Relaxed structures: Cm ScAl3N4(010) [wurtzite (11-20)] on I-42d CuInS2(103)

2 cells of ScAl3N4(010) on 2 of CuInS2(103), with [001] along [010]; the film is strained by −1.7% and −1.7% in the plane and +1.5% along its normal. The learned potential PET-MAD placed the film on the substrate, for up to three pairs of terminations. DFT then relaxed up to 6 Å on each side of the interface, with the rest of the substrate held and the rest of the film rigid, and the same atoms of each slab alone.

The interface (72 Al, 32 Cu, 32 In, 96 N, 64 S and 24 Sc atoms), relaxed in r2SCAN+rVV10:
320
Lattice="5.4971 0 0 0 19.8802 0 0 0 57.6" pbc="T T F"
S 1.615 1.602 7.132
S 4.363 11.542 7.132
S 4.259 7.577 7.946
S 1.511 17.517 7.946
In 3.168 9.812 8.082
In 0.419 19.752 8.082
S 4.051 3.594 8.834
S 1.302 13.534 8.834
In 3.095 5.795 9.062
In 0.346 15.735 9.062
Cu 2.523 1.773 9.158
Cu 5.271 11.713 9.158
S 1.226 9.82 9.636
S 3.974 19.76 9.636
Cu 5.376 7.92 9.928
Cu 2.628 17.86 9.928
S 1.232 6.123 10.588
S 3.981 16.063 10.588
In 5.492 3.933 10.789
In 2.744 13.873 10.789
S 1.545 2.067 11.226
S 4.294 12.007 11.226
In 5.454 0.182 11.598
In 2.705 10.123 11.598
S 4.119 8.098 11.875
S 1.37 18.038 11.875
Cu 2.752 6.288 12.326
Cu 0.004 16.229 12.326
S 3.963 4.375 12.746
S 1.215 14.316 12.746
Cu 2.748 2.46 13.13
Cu 0 12.4 13.13
S 4.123 0.678 13.602
S 1.374 10.618 13.602
In 0 8.57 13.897
In 2.748 18.511 13.897
S 1.534 6.655 14.281
S 4.282 16.595 14.281
In 0 4.74 14.665
In 2.748 14.681 14.665
S 1.374 2.693 14.959
S 4.123 12.633 14.959
Cu 0 0.91 15.432
Cu 2.748 10.85 15.432
S 3.963 8.935 15.816
S 1.215 18.875 15.816
Cu 2.748 7.02 16.2
Cu 0 16.96 16.2
S 4.123 5.238 16.672
S 1.374 15.178 16.672
In 2.748 3.19 16.967
In 0 13.13 16.967
S 4.282 1.275 17.351
S 1.534 11.215 17.351
In 0 9.3 17.734
In 2.748 19.241 17.734
S 1.374 7.253 18.029
S 4.123 17.193 18.029
Cu 0 5.47 18.502
Cu 2.748 15.41 18.502
S 1.215 3.555 18.886
S 3.963 13.495 18.886
Cu 0 1.64 19.269
Cu 2.748 11.58 19.269
S 4.123 9.798 19.742
S 1.374 19.738 19.742
In 2.748 7.75 20.037
In 0 17.69 20.037
S 4.282 5.835 20.421
S 1.534 15.775 20.421
In 2.748 3.92 20.804
In 0 13.86 20.804
S 4.123 1.873 21.099
S 1.374 11.813 21.099
Cu 2.748 0.09 21.572
Cu 0 10.03 21.572
S 1.215 8.115 21.956
S 3.963 18.055 21.956
Cu 0 6.2 22.339
Cu 2.748 16.14 22.339
S 1.374 4.418 22.812
S 4.123 14.358 22.812
In 0 2.37 23.107
In 2.748 12.31 23.107
S 1.534 0.455 23.491
S 4.282 10.395 23.491
In 2.748 8.48 23.874
In 0 18.42 23.874
S 4.123 6.433 24.169
S 1.374 16.373 24.169
Cu 2.748 4.65 24.642
Cu 0 14.59 24.642
S 3.963 2.735 25.026
S 1.215 12.675 25.026
Cu 2.748 0.82 25.409
Cu 0 10.76 25.409
S 1.374 8.978 25.882
S 4.123 18.918 25.882
In 5.497 6.909 26.204
In 2.684 16.93 26.259
S 1.429 4.932 26.481
S 4.351 15.043 26.561
In 2.877 13.109 26.791
In 5.333 3.061 27.117
S 1.266 1.026 27.211
S 4.189 11.053 27.167
Cu 2.996 9.154 27.421
Cu 5.45 19.05 27.791
S 4.007 7.309 28.149
Cu 2.626 5.522 28.335
S 1.208 17.145 28.251
Cu 0.028 15.213 28.486
S 3.7 3.657 29.047
In 0.331 11.531 28.953
S 1.728 13.614 28.96
S 1.728 9.548 29.269
S 3.608 19.173 29.337
In 2.404 1.492 29.463
Cu 3.873 13.7 29.848
S 1.077 5.595 30.001
In 0.072 7.854 30.076
In 2.647 17.086 30.438
S 0.162 1.6 30.459
S 4.695 15.644 30.575
Cu 5.128 3.965 30.781
S 4.373 11.755 30.905
Cu 5.033 19.2 30.909
Cu 2.575 10.468 31.034
Sc 2.521 4.57 32.11
N 0.233 8.15 32.167
Sc 2.406 14.072 32.156
N 0.617 18.446 32.222
N 2.203 16.158 32.407
Al 0.411 16.585 32.498
N 2.271 1.277 32.605
Al 0.621 2.109 32.63
N 0.504 4.042 32.63
Al 2.148 19.374 32.643
Al 0.489 6.34 32.68
N 2.338 6.502 32.709
Al 2.018 8.649 32.715
N 1.889 10.655 32.804
Al 0.379 11.778 32.75
N 0.637 13.572 32.772
N 3.251 3.733 33.888
Sc 4.975 9.129 33.901
N 3.297 13.472 33.86
Sc 5.007 19.188 33.881
Al 3.233 1.873 34.045
N 4.925 16.145 34.037
Al 3.089 16.713 34.023
N 5.065 1.394 34.053
Al 3.049 11.582 34.078
Al 4.997 14.177 34.067
N 3.046 18.61 34.057
Al 4.975 4.286 34.185
N 4.865 11.163 34.191
N 4.982 6.171 34.253
Al 3.195 6.749 34.313
N 3.066 8.611 34.264
Sc 2.21 14.073 35.52
N 0.468 18.57 35.544
Sc 2.233 4.168 35.625
N 0.469 8.603 35.603
N 2.212 16.18 35.628
Al 0.381 16.68 35.643
N 2.25 1.304 35.684
Al 0.375 1.819 35.737
Al 2.172 9.303 35.742
N 2.13 11.245 35.742
N 0.203 13.673 35.742
Al 2.204 19.235 35.668
N 0.248 3.693 35.772
N 2.228 6.212 35.822
Al 0.43 6.749 35.776
Al 0.263 11.776 35.752
N 4.977 1.265 37.321
Al 3.142 1.767 37.331
N 3.208 3.625 37.298
Al 4.916 4.312 37.333
N 4.927 6.254 37.34
N 2.971 8.711 37.338
Sc 4.958 9.189 37.272
Al 3.093 11.746 37.333
N 3.166 13.617 37.255
Al 4.902 14.262 37.313
N 4.924 16.225 37.279
Al 3.046 16.732 37.276
N 2.953 18.638 37.287
Sc 4.967 19.076 37.259
Al 3.083 6.82 37.365
N 4.921 11.25 37.353
N 2.163 1.27 38.932
Al 0.315 1.855 38.932
N 0.213 3.754 38.932
Sc 2.202 4.242 38.932
N 2.204 6.309 38.932
Al 0.352 6.748 38.932
N 0.447 8.601 38.933
Al 2.163 9.261 38.932
N 2.163 11.21 38.932
Al 0.315 11.795 38.932
N 0.213 13.694 38.932
Sc 2.202 14.182 38.932
N 2.204 16.25 38.932
Al 0.352 16.688 38.932
N 0.447 18.541 38.933
Al 2.163 19.202 38.932
N 4.952 1.339 40.557
Al 3.1 1.778 40.557
N 3.196 3.631 40.559
Al 4.911 4.292 40.558
N 4.911 6.24 40.557
Al 3.063 6.825 40.557
N 2.962 8.724 40.558
Sc 4.95 9.212 40.558
N 4.952 11.279 40.557
Al 3.1 11.718 40.557
N 3.196 13.571 40.559
Al 4.911 14.232 40.558
N 4.911 16.18 40.557
Al 3.063 16.765 40.557
N 2.962 18.665 40.558
Sc 4.95 19.152 40.558
N 2.163 1.27 42.183
Al 0.315 1.855 42.183
N 0.213 3.754 42.183
Sc 2.202 4.242 42.183
N 2.204 6.309 42.183
Al 0.352 6.748 42.183
N 0.447 8.601 42.184
Al 2.163 9.261 42.183
N 2.163 11.21 42.183
Al 0.315 11.795 42.183
N 0.213 13.694 42.183
Sc 2.202 14.182 42.183
N 2.204 16.25 42.183
Al 0.352 16.688 42.183
N 0.447 18.541 42.184
Al 2.163 19.202 42.183
N 4.952 1.339 43.808
Al 3.1 1.778 43.808
N 3.196 3.631 43.81
Al 4.911 4.292 43.809
N 4.911 6.24 43.808
Al 3.063 6.825 43.808
N 2.962 8.724 43.809
Sc 4.95 9.212 43.809
N 4.952 11.279 43.808
Al 3.1 11.718 43.808
N 3.196 13.571 43.81
Al 4.911 14.232 43.809
N 4.911 16.18 43.808
Al 3.063 16.765 43.808
N 2.962 18.665 43.809
Sc 4.95 19.152 43.809
N 2.163 1.27 45.434
Al 0.315 1.855 45.434
N 0.213 3.754 45.434
Sc 2.202 4.242 45.434
N 2.204 6.309 45.434
Al 0.352 6.748 45.434
N 0.447 8.601 45.435
Al 2.163 9.261 45.434
N 2.163 11.21 45.434
Al 0.315 11.795 45.434
N 0.213 13.694 45.434
Sc 2.202 14.182 45.434
N 2.204 16.25 45.434
Al 0.352 16.688 45.434
N 0.447 18.541 45.435
Al 2.163 19.202 45.434
N 4.965 1.318 47.025
Al 3.125 1.78 47.017
Al 4.9 4.29 47.045
N 4.923 6.244 47.041
Al 3.074 6.818 47.004
N 4.965 11.258 47.025
Al 3.125 11.72 47.017
Al 4.9 14.231 47.045
N 4.923 16.184 47.041
Al 3.074 16.758 47.004
N 3.171 3.645 47.11
N 2.975 8.716 47.053
Sc 4.973 9.194 47.103
N 3.171 13.585 47.11
N 2.975 18.656 47.053
Sc 4.973 19.135 47.103
N 2.197 6.254 48.606
N 2.197 16.194 48.606
N 2.202 1.276 48.651
Al 0.347 1.779 48.667
N 0.199 3.684 48.669
Al 0.387 6.753 48.657
Al 2.211 9.275 48.711
N 2.202 11.216 48.651
Al 0.347 11.719 48.667
N 0.199 13.624 48.669
Al 0.387 16.693 48.657
Al 2.211 19.215 48.711
Sc 2.175 4.181 48.807
N 0.474 8.609 48.785
Sc 2.175 14.122 48.807
N 0.474 18.549 48.785
Al 3.261 6.923 49.934
Al 3.261 16.863 49.934
Al 3.35 1.829 50.041
Al 3.35 11.769 50.041
Al 4.739 4.383 50.077
Al 4.739 14.324 50.077
N 4.992 1.138 50.166
N 4.902 6.189 50.159
N 3.092 8.681 50.243
N 4.992 11.078 50.166
N 4.902 16.129 50.159
N 3.092 18.622 50.243
N 3.193 3.571 50.456
Sc 5.046 9.137 50.513
N 3.193 13.512 50.456
Sc 5.046 19.077 50.513

The strained slab of Cm ScAl3N4(010) [wurtzite (11-20)] alone (72 Al, 96 N and 24 Sc atoms), relaxed in r2SCAN+rVV10:
192
Lattice="5.4971 0 0 0 19.8802 0 0 0 32" pbc="T T F"
Sc 2.322 4.151 6.848
Sc 2.322 14.091 6.848
N 0.46 8.51 6.898
N 0.46 18.45 6.898
N 2.161 1.185 7.22
N 0.373 3.691 7.153
N 2.25 6.076 7.227
N 2.161 11.126 7.22
N 0.373 13.631 7.153
N 2.25 16.017 7.227
Al 0.61 6.77 7.333
Al 2.008 9.325 7.279
Al 0.61 16.71 7.333
Al 2.008 19.265 7.279
Al 0.529 1.932 7.454
Al 0.529 11.872 7.454
N 3.24 3.61 8.575
Sc 4.932 9.125 8.553
N 3.24 13.55 8.575
Sc 4.932 19.066 8.553
Al 3.147 1.759 8.714
Al 4.964 4.289 8.666
N 4.96 6.225 8.73
Al 3.107 6.732 8.716
N 2.961 8.633 8.705
Al 3.147 11.7 8.714
Al 4.964 14.229 8.666
N 4.96 16.165 8.73
Al 3.107 16.672 8.716
N 2.961 18.573 8.705
N 4.955 1.251 8.778
N 4.955 11.191 8.778
Sc 2.217 4.194 10.232
N 0.439 8.597 10.247
Sc 2.217 14.134 10.232
N 0.439 18.537 10.247
N 2.181 1.264 10.342
N 0.218 3.719 10.33
Al 0.394 6.733 10.35
Al 2.164 9.254 10.323
N 2.181 11.205 10.342
N 0.218 13.659 10.33
Al 0.394 16.673 10.35
Al 2.164 19.194 10.323
Al 0.323 1.825 10.385
N 2.228 6.259 10.354
Al 0.323 11.765 10.385
N 2.228 16.199 10.354
N 3.187 3.632 11.912
Al 4.912 4.294 11.936
N 4.925 6.241 11.945
Al 3.071 6.802 11.949
N 2.964 8.698 11.938
Sc 4.957 9.17 11.912
N 3.187 13.573 11.912
Al 4.912 14.234 11.936
N 4.926 16.181 11.945
Al 3.071 16.742 11.949
N 2.964 18.638 11.938
Sc 4.957 19.11 11.912
N 4.95 1.297 11.969
Al 3.111 1.77 11.955
N 4.95 11.237 11.969
Al 3.111 11.71 11.955
N 2.167 1.257 13.561
Al 0.319 1.842 13.561
N 0.218 3.741 13.561
Sc 2.206 4.229 13.562
N 2.208 6.296 13.561
Al 0.356 6.734 13.561
N 0.452 8.588 13.562
Al 2.167 9.248 13.562
N 2.167 11.197 13.561
Al 0.319 11.782 13.561
N 0.218 13.681 13.561
Sc 2.206 14.169 13.562
N 2.208 16.236 13.561
Al 0.356 16.674 13.561
N 0.452 18.528 13.562
Al 2.167 19.188 13.562
N 4.957 1.326 15.187
Al 3.104 1.764 15.186
N 3.2 3.618 15.188
Al 4.915 4.278 15.187
N 4.915 6.227 15.187
Al 3.067 6.812 15.186
N 2.966 8.711 15.187
Sc 4.955 9.199 15.187
N 4.957 11.266 15.187
Al 3.104 11.704 15.186
N 3.2 13.558 15.188
Al 4.915 14.218 15.187
N 4.915 16.167 15.187
Al 3.067 16.752 15.186
N 2.966 18.651 15.187
Sc 4.955 19.139 15.187
N 2.167 1.257 16.812
Al 0.319 1.842 16.812
N 0.218 3.741 16.812
Sc 2.206 4.229 16.813
N 2.208 6.296 16.812
Al 0.356 6.734 16.812
N 0.452 8.588 16.813
Al 2.167 9.248 16.813
N 2.167 11.197 16.812
Al 0.319 11.782 16.812
N 0.218 13.681 16.812
Sc 2.206 14.169 16.813
N 2.208 16.236 16.812
Al 0.356 16.674 16.812
N 0.452 18.528 16.813
Al 2.167 19.188 16.813
N 4.957 1.326 18.438
Al 3.104 1.764 18.437
N 3.2 3.618 18.439
Al 4.915 4.278 18.438
N 4.915 6.227 18.438
Al 3.067 6.812 18.437
N 2.966 8.711 18.438
Sc 4.955 9.199 18.438
N 4.957 11.266 18.438
Al 3.104 11.704 18.437
N 3.2 13.558 18.439
Al 4.915 14.218 18.438
N 4.915 16.167 18.438
Al 3.067 16.752 18.437
N 2.966 18.651 18.438
Sc 4.955 19.139 18.438
N 2.167 1.257 20.063
Al 0.319 1.842 20.063
N 0.218 3.741 20.063
Sc 2.206 4.229 20.064
N 2.208 6.296 20.063
Al 0.356 6.734 20.063
N 0.452 8.588 20.064
Al 2.167 9.248 20.064
N 2.167 11.197 20.063
Al 0.319 11.782 20.063
N 0.218 13.681 20.063
Sc 2.206 14.169 20.064
N 2.208 16.236 20.063
Al 0.356 16.674 20.063
N 0.452 18.528 20.064
Al 2.167 19.188 20.064
Al 3.13 1.767 21.646
Al 3.078 6.804 21.634
Al 3.13 11.707 21.646
Al 3.078 16.744 21.634
N 4.97 1.304 21.654
N 3.175 3.631 21.739
Al 4.904 4.277 21.674
N 4.927 6.231 21.671
N 2.98 8.703 21.682
Sc 4.977 9.181 21.732
N 4.97 11.245 21.654
N 3.175 13.571 21.739
Al 4.904 14.217 21.674
N 4.927 16.171 21.671
N 2.98 18.643 21.682
Sc 4.977 19.121 21.732
N 2.201 6.24 23.235
N 2.201 16.18 23.235
N 2.207 1.263 23.28
Al 0.351 1.766 23.296
N 0.204 3.671 23.298
Al 0.391 6.74 23.287
Al 2.215 9.261 23.34
N 2.207 11.203 23.28
Al 0.351 11.706 23.296
N 0.204 13.611 23.298
Al 0.391 16.68 23.287
Al 2.215 19.201 23.34
Sc 2.18 4.168 23.436
N 0.478 8.596 23.414
Sc 2.18 14.108 23.436
N 0.478 18.536 23.414
Al 3.265 6.91 24.563
Al 3.265 16.85 24.563
Al 3.355 1.815 24.671
Al 4.743 4.37 24.706
Al 3.355 11.755 24.671
Al 4.743 14.31 24.706
N 4.996 1.124 24.795
N 4.906 6.175 24.788
N 4.996 11.064 24.795
N 4.906 16.115 24.788
N 3.097 8.668 24.872
N 3.097 18.608 24.872
N 3.198 3.558 25.085
Sc 5.05 9.124 25.142
N 3.198 13.498 25.085
Sc 5.05 19.064 25.142

The interface (72 Al, 32 Cu, 32 In, 96 N, 64 S and 24 Sc atoms), relaxed in r2SCAN+rVV10:
320
Lattice="5.4971 0 0 0 19.8802 0 0 0 57.6" pbc="T T F"
S 1.48 9.697 7.071
S 4.228 19.637 7.071
S 1.555 6.146 7.845
S 4.303 16.087 7.845
Cu 2.813 1.105 7.856
Cu 0.065 11.045 7.856
Cu 0.409 8.055 8.192
Cu 3.158 17.995 8.192
In 0.388 4.387 8.873
In 3.136 14.327 8.873
S 1.416 2.138 9.073
S 4.165 12.078 9.073
In 5.398 0.118 9.169
In 2.65 10.058 9.169
S 4.122 8.059 9.574
S 1.374 17.999 9.574
Cu 2.554 6.288 9.881
Cu 5.303 16.228 9.881
S 3.955 4.421 10.413
S 1.206 14.361 10.413
Cu 2.846 2.458 10.877
Cu 0.097 12.398 10.877
S 4.157 0.634 11.297
S 1.408 10.574 11.297
In 5.477 8.569 11.58
In 2.728 18.509 11.58
S 1.538 6.65 11.947
S 4.286 16.59 11.947
In 0 4.74 12.363
In 2.748 14.681 12.363
S 1.374 2.693 12.657
S 4.123 12.633 12.657
Cu 0 0.91 13.13
Cu 2.748 10.85 13.13
S 3.963 8.935 13.514
S 1.215 18.875 13.514
Cu 2.748 7.02 13.898
Cu 0 16.96 13.898
S 4.123 5.238 14.37
S 1.374 15.178 14.37
In 2.748 3.19 14.665
In 0 13.13 14.665
S 4.282 1.275 15.049
S 1.534 11.215 15.049
In 0 9.3 15.433
In 2.748 19.241 15.433
S 1.374 7.253 15.727
S 4.123 17.193 15.727
Cu 0 5.47 16.2
Cu 2.748 15.41 16.2
S 1.215 3.555 16.584
S 3.963 13.495 16.584
Cu 0 1.64 16.968
Cu 2.748 11.58 16.968
S 4.123 9.798 17.44
S 1.374 19.738 17.44
In 2.748 7.75 17.735
In 0 17.69 17.735
S 4.282 5.835 18.119
S 1.534 15.775 18.119
In 2.748 3.92 18.503
In 0 13.86 18.503
S 4.123 1.873 18.797
S 1.374 11.813 18.797
Cu 2.748 0.09 19.27
Cu 0 10.03 19.27
S 1.215 8.115 19.654
S 3.963 18.055 19.654
Cu 0 6.2 20.038
Cu 2.748 16.14 20.038
S 1.374 4.418 20.51
S 4.123 14.358 20.51
In 0 2.37 20.805
In 2.748 12.31 20.805
S 1.534 0.455 21.189
S 4.282 10.395 21.189
In 2.748 8.48 21.572
In 0 18.42 21.572
S 4.123 6.433 21.867
S 1.374 16.373 21.867
Cu 2.748 4.65 22.34
Cu 0 14.59 22.34
S 3.963 2.735 22.724
S 1.215 12.675 22.724
Cu 2.748 0.82 23.107
Cu 0 10.76 23.107
S 1.374 8.978 23.58
S 4.123 18.918 23.58
In 0 6.93 23.875
In 2.748 16.87 23.875
S 1.534 5.015 24.259
S 4.282 14.955 24.259
In 0 3.1 24.642
In 2.748 13.04 24.642
S 1.374 1.053 24.937
S 4.123 10.993 24.937
Cu 2.748 9.21 25.41
Cu 0 19.15 25.41
S 3.938 7.291 25.768
S 1.268 17.251 25.819
Cu 2.778 5.367 26.153
Cu 0.035 15.362 26.166
S 1.387 13.552 26.641
S 4.115 3.547 26.671
In 0.01 11.521 26.893
In 2.713 1.43 27.053
S 1.332 9.493 27.263
S 4.297 19.48 27.291
In 2.874 17.496 27.757
S 1.361 5.737 27.872
In 5.2 7.677 27.878
Cu 0.346 3.708 28.058
S 4.297 15.502 28.079
Cu 2.929 13.727 28.388
S 3.784 11.585 28.681
S 1.906 2.602 29.293
Cu 2.178 9.956 29.327
S 3.492 8.151 29.669
S 1.5 17.986 29.698
In 2.449 5.799 30.11
In 4.462 2.841 30.244
S 1.546 13.963 30.229
In 4.957 12.806 30.399
In 5.45 16.137 30.392
S 4.782 0.433 30.485
S 4.97 5.366 30.592
Cu 1.387 1.24 30.99
S 1.027 10.483 31.207
Sc 2.12 8.311 32.189
N 3.944 12.716 32.228
Sc 2.114 18.422 32.216
N 3.955 2.823 32.32
N 2.298 5.45 32.413
Al 2.35 13.729 32.461
N 2.163 0.573 32.615
Al 3.976 0.892 32.567
Al 2.353 3.566 32.627
N 2.16 10.399 32.599
Al 3.967 10.919 32.649
Al 4.09 6.138 32.677
Al 4.106 16.311 32.743
N 3.942 7.954 32.783
N 2.479 15.499 32.776
N 4 18.145 32.758
N 1.177 7.855 33.929
Sc 4.975 13.562 33.914
Sc 4.981 3.401 33.992
N 1.464 12.979 34.004
N 1.216 17.919 34.002
N 1.492 3.057 34.145
Al 1.299 6.01 34.06
Al 4.985 8.542 34.139
N 4.986 10.488 34.143
Al 1.399 16.072 34.147
N 5.014 0.676 34.181
Al 1.37 1.131 34.163
N 4.997 5.485 34.156
Al 1.308 11.108 34.165
N 5.083 15.571 34.206
Al 5.023 18.606 34.18
Sc 2.261 8.45 35.571
N 4.026 12.919 35.589
Sc 2.28 18.458 35.631
N 4.007 2.989 35.697
Al 2.3 3.654 35.746
N 2.289 5.597 35.692
N 2.237 10.552 35.707
Al 4.065 11.057 35.737
Al 2.298 13.617 35.666
N 2.251 0.649 35.767
Al 4.075 1.124 35.774
Al 4.162 6.118 35.753
N 4.256 8.01 35.787
N 2.324 15.545 35.78
Al 4.183 16.114 35.784
N 4.269 18.004 35.804
Sc 5.024 3.558 37.328
Al 1.367 6.1 37.344
N 1.308 7.967 37.292
Al 5.07 8.615 37.347
N 5.043 10.57 37.332
Al 1.41 11.121 37.334
N 1.52 13.015 37.304
Sc 5.012 13.493 37.287
N 1.301 17.906 37.321
N 5.058 0.642 37.362
Al 1.41 1.19 37.358
N 1.513 3.091 37.35
N 5.028 5.622 37.363
N 5.04 15.549 37.38
Al 1.376 16.043 37.363
Al 5.081 18.575 37.366
N 2.276 0.684 38.962
Al 4.128 1.123 38.961
N 4.032 2.976 38.963
Al 2.317 3.636 38.962
N 2.317 5.585 38.962
Al 4.165 6.17 38.961
N 4.266 8.069 38.962
Sc 2.278 8.557 38.962
N 2.276 10.624 38.962
Al 4.128 11.063 38.961
N 4.032 12.916 38.963
Al 2.317 13.577 38.962
N 2.317 15.525 38.962
Al 4.165 16.11 38.961
N 4.266 18.01 38.962
Sc 2.278 18.497 38.962
N 5.066 0.615 40.587
Al 1.417 1.2 40.587
N 1.518 3.099 40.587
Sc 5.027 3.587 40.588
N 5.024 5.654 40.587
Al 1.38 6.093 40.587
N 1.284 7.946 40.588
Al 5.066 8.607 40.588
N 5.066 10.555 40.587
Al 1.417 11.14 40.587
N 1.518 13.04 40.587
Sc 5.027 13.527 40.588
N 5.024 15.594 40.587
Al 1.38 16.033 40.587
N 1.284 17.887 40.588
Al 5.066 18.547 40.588
N 2.276 0.684 42.212
Al 4.128 1.123 42.212
N 4.032 2.976 42.214
Al 2.317 3.636 42.213
N 2.317 5.585 42.212
Al 4.165 6.17 42.212
N 4.266 8.069 42.213
Sc 2.278 8.557 42.213
N 2.276 10.624 42.212
Al 4.128 11.063 42.212
N 4.032 12.916 42.214
Al 2.317 13.577 42.213
N 2.317 15.525 42.212
Al 4.165 16.11 42.212
N 4.266 18.01 42.213
Sc 2.278 18.497 42.213
N 5.066 0.615 43.838
Al 1.417 1.2 43.838
N 1.518 3.099 43.838
Sc 5.027 3.587 43.839
N 5.024 5.654 43.838
Al 1.38 6.093 43.838
N 1.284 7.946 43.839
Al 5.066 8.607 43.839
N 5.066 10.555 43.838
Al 1.417 11.14 43.838
N 1.518 13.04 43.838
Sc 5.027 13.527 43.839
N 5.024 15.594 43.838
Al 1.38 16.033 43.838
N 1.284 17.887 43.839
Al 5.066 18.547 43.839
N 2.276 0.684 45.464
Al 4.128 1.123 45.463
N 4.032 2.976 45.465
Al 2.317 3.636 45.464
N 2.317 5.585 45.464
Al 4.165 6.17 45.463
N 4.266 8.069 45.464
Sc 2.278 8.557 45.464
N 2.276 10.624 45.464
Al 4.128 11.063 45.463
N 4.032 12.916 45.465
Al 2.317 13.577 45.464
N 2.317 15.525 45.464
Al 4.165 16.11 45.463
N 4.266 18.01 45.464
Sc 2.278 18.497 45.464
Al 1.406 1.193 47.034
Al 1.354 6.095 47.047
Al 1.406 11.133 47.034
Al 1.354 16.035 47.047
N 5.054 0.619 47.071
N 1.505 3.091 47.082
Sc 5.004 3.569 47.132
N 5.011 5.633 47.055
N 1.309 7.96 47.14
Al 5.077 8.605 47.075
N 5.054 10.559 47.071
N 1.505 13.031 47.082
Sc 5.004 13.509 47.132
N 5.011 15.573 47.055
N 1.309 17.9 47.14
Al 5.077 18.546 47.075
N 2.283 0.629 48.635
N 2.283 10.569 48.635
Al 4.093 1.128 48.687
Al 2.269 3.65 48.74
N 2.277 5.591 48.681
Al 4.133 6.094 48.697
N 4.28 7.999 48.699
Al 4.093 11.068 48.687
Al 2.269 13.59 48.74
N 2.277 15.531 48.681
Al 4.133 16.034 48.697
N 4.28 17.939 48.699
N 4.006 2.984 48.815
Sc 2.305 8.496 48.837
N 4.006 12.924 48.815
Sc 2.305 18.437 48.837
Al 1.219 1.298 49.963
Al 1.219 11.238 49.963
Al 1.129 6.144 50.071
Al 5.238 8.699 50.107
Al 1.129 16.084 50.071
Al 5.238 18.639 50.107
N 5.075 0.564 50.189
N 4.985 5.453 50.195
N 5.075 10.504 50.189
N 4.985 15.393 50.195
N 1.387 3.056 50.272
N 1.387 12.996 50.272
Sc 4.931 3.512 50.542
N 1.287 7.887 50.485
Sc 4.931 13.452 50.542
N 1.287 17.827 50.485
